Relaxed structures from a DFT study of these cases:
- bulk polar (Pca21) Hf0.5Zr0.5O2; ordered alloy, stress-free
- bulk rock-salt TiN; stress-free
- a shorted capacitor of polar (Pca21) Hf0.5Zr0.5O2 (001) between Ti-ended TiN(111) electrodes; 8 cation planes thick, ordered alloy, rock-salt TiN strained to fit the film, abrupt single-domain model

They can include metastable forms, forms that only their symmetry keeps from distorting, and reference structures, such as a clean host or a free molecule. Many lattices were held, and may come from another functional. Learned potentials proposed many of the starting structures, and made any amorphous part.

A periodic stack of film and electrode (24 Hf, 30 N, 95 O, 40 Ti and 24 Zr atoms), relaxed in r2SCAN+rVV10 with its third lattice vector free:
213
Lattice="5.2453 0 0 0.0046 15.1053 0 0.8847 -7.5521 29.9101" pbc="T T T"
Hf 5.221 9.906 0.004
Zr 2.6 12.574 0.036
O 0.822 1.485 0.704
O 3.489 5.929 0.682
O 0.856 6.561 0.728
O 3.448 0.831 0.809
O 3.508 10.977 0.789
O 0.87 11.525 0.788
O 4.099 3.487 1.037
O 1.461 3.919 1.054
O 4.131 8.552 1.104
O 1.475 13.945 1.127
O 1.494 8.936 1.214
O 4.149 13.6 1.198
Hf 0.203 2.517 2.397
Zr 2.832 4.895 2.392
Zr 2.845 -0.154 2.495
Hf 0.245 7.574 2.461
Zr 2.852 9.936 2.495
Hf 0.234 12.601 2.48
O 1.939 1.535 3.178
O 4.593 5.904 3.183
O 1.966 6.564 3.197
O 4.628 10.927 3.245
O 1.991 11.618 3.232
O 4.586 0.882 3.256
O 3.878 3.531 3.639
O 1.237 3.889 3.648
O 3.913 8.55 3.701
O 1.269 8.928 3.743
O 3.91 13.58 3.744
O 1.257 13.965 3.738
Zr 2.514 2.513 4.945
Hf 5.139 4.875 4.936
Hf 5.123 -0.166 5.009
Zr 2.524 7.557 4.992
Hf 5.151 9.912 5.009
Zr 2.52 12.597 5.034
O 3.367 0.812 5.706
O 0.759 1.515 5.717
O 3.398 5.858 5.687
O 0.766 6.542 5.726
O 3.387 10.882 5.71
O 0.76 11.588 5.763
O 4.104 3.504 6.198
O 1.461 3.888 6.203
O 4.091 -1.54 6.282
O 1.435 -1.14 6.3
O 4.105 8.535 6.256
O 1.463 8.92 6.268
Zr 2.84 -0.16 7.536
Hf 0.224 2.541 7.477
Zr 2.845 4.874 7.483
Hf 0.238 7.57 7.509
Zr 2.851 9.932 7.532
Hf 0.245 12.607 7.569
O 4.599 0.856 8.231
O 1.967 1.548 8.21
O 4.603 5.895 8.242
O 1.982 6.573 8.236
O 1.993 11.628 8.227
O 4.618 10.915 8.274
O 3.904 3.513 8.735
O 1.264 3.899 8.744
O 3.923 -1.521 8.795
O 3.927 8.554 8.796
O 1.282 8.926 8.799
O 1.289 -1.132 8.891
Hf 5.086 -0.145 10.029
Zr 2.521 2.496 10.024
Hf 5.15 4.871 10.002
Zr 2.54 7.557 10.042
Zr 2.558 -2.498 10.111
Hf 5.158 9.894 10.055
O 0.799 11.597 10.746
O 3.342 0.807 10.771
O 0.732 1.498 10.757
O 3.419 5.869 10.757
O 0.798 6.526 10.818
O 3.438 10.887 10.813
O 4.102 3.506 11.236
O 4.144 -1.5 11.349
O 1.454 3.884 11.275
O 4.135 8.513 11.337
O 1.489 8.918 11.336
Hf 5.51 -2.554 12.537
Hf 5.466 2.545 12.521
Zr 2.862 4.865 12.533
Hf 5.539 7.561 12.587
Zr 2.917 9.883 12.604
Zr 2.81 -0.233 12.669
O 1.927 1.55 13.136
O 4.678 10.831 13.333
O 2.002 11.551 13.342
O 4.626 5.902 13.352
O 1.997 6.525 13.386
O 4.509 0.975 13.487
O 1.204 -1.144 13.717
O 3.96 3.526 13.724
O 1.339 3.852 13.813
O 3.997 -1.682 13.853
O 4.019 8.479 13.893
O 1.389 8.91 13.896
Zr 2.598 2.301 14.941
Hf 5.205 4.809 15.034
Zr 2.458 -2.414 15.073
Hf 4.826 -0.195 15.138
Hf 5.168 9.842 15.122
Zr 2.563 7.556 15.173
O 0.996 1.192 15.944
O 3.842 -3.894 15.994
O 1.2 -3.88 16.067
O 3.92 3.675 16.122
O 1.272 6.117 16.064
O 3.912 6.192 16.104
O 0.983 -1.408 16.244
O 1.313 3.587 16.33
O 3.76 1.206 16.438
O 1.25 8.69 16.424
O 3.919 8.705 16.406
O 3.718 -1.434 16.557
Zr 2.238 -0.026 17.208
Hf 5.129 -2.84 17.39
Hf 5.143 2.566 17.41
Zr 2.599 4.913 17.417
Hf 5.245 7.281 17.372
Zr 2.597 10.016 17.523
O 0.802 -4.432 18.646
O 3.432 2.916 18.647
O 3.455 -3.192 18.658
O 0.883 1.234 18.667
O 0.788 -1.594 18.799
O 3.359 -0.099 18.917
Ti 4.268 4.453 19.911
Ti 4.292 -4.642 19.984
Ti 1.674 -3.112 20.048
Ti 4.231 1.413 20.05
Ti 1.73 2.943 19.959
Ti 1.623 6.01 19.953
Ti 4.221 7.476 20.034
Ti 1.576 9.042 20.024
Ti 4.246 -1.607 20.082
Ti 1.605 -0.1 20.113
N 5.165 2.932 21.086
N 2.52 4.462 21.093
N 5.129 5.972 21.063
N 2.467 7.503 21.075
N 5.098 8.986 21.137
N 2.52 -4.613 21.158
N 5.147 -3.105 21.15
N 2.502 -1.598 21.196
N 5.109 -0.096 21.185
N 2.509 1.427 21.155
Ti 0.732 -4.602 22.346
Ti 0.776 1.432 22.328
Ti 3.39 2.955 22.296
Ti 0.746 4.461 22.256
Ti 3.376 5.961 22.262
Ti 0.758 7.474 22.3
Ti 3.364 8.987 22.317
Ti 3.393 -3.104 22.357
Ti 0.773 -1.597 22.378
Ti 3.401 -0.081 22.354
N 1.647 2.944 23.53
N 4.268 4.46 23.507
N 1.626 5.969 23.524
N 4.24 7.481 23.542
N 4.253 -4.612 23.583
N 1.639 -3.106 23.591
N 4.261 -1.597 23.595
N 1.634 -0.077 23.594
N 4.263 1.432 23.558
N 1.622 8.992 23.558
Ti 2.514 4.471 24.736
Ti 5.134 -6.121 24.796
Ti 2.514 -4.612 24.821
Ti 2.516 -1.584 24.842
Ti 5.133 -0.081 24.844
Ti 2.521 1.425 24.808
Ti 5.125 2.936 24.776
Ti 5.098 5.976 24.75
Ti 2.499 7.474 24.781
Ti 5.128 -3.107 24.851
N 3.411 2.957 25.928
N 0.792 4.457 25.917
N 3.364 5.961 25.939
N 3.359 -6.122 25.997
N 0.787 -4.603 26.015
N 5.995 -1.577 26.035
N 3.379 -0.077 26.026
N 5.999 1.427 26.011
N 5.968 7.482 25.984
N 3.405 -3.115 26.062
Ti 1.693 2.946 27.027
Ti 4.288 4.451 27.005
Ti 1.631 5.982 27.041
Ti 1.57 -6.106 27.134
Ti 4.301 -4.662 27.118
Ti 1.661 -3.072 27.109
Ti 4.216 1.46 27.142
Ti 4.168 7.467 27.102
Ti 4.265 -1.592 27.158
Ti 1.656 -0.077 27.175
O 5.209 3.032 28.212
O 2.579 4.478 28.21
O 5.122 -6.26 28.37
O 4.997 5.994 28.445
O 2.339 7.399 28.389
O 2.336 1.527 28.484
Zr 3.44 -5.086 29.844
Zr 3.421 -0.016 29.846
Hf 5.981 7.467 29.814
Hf 6.065 -2.596 29.865
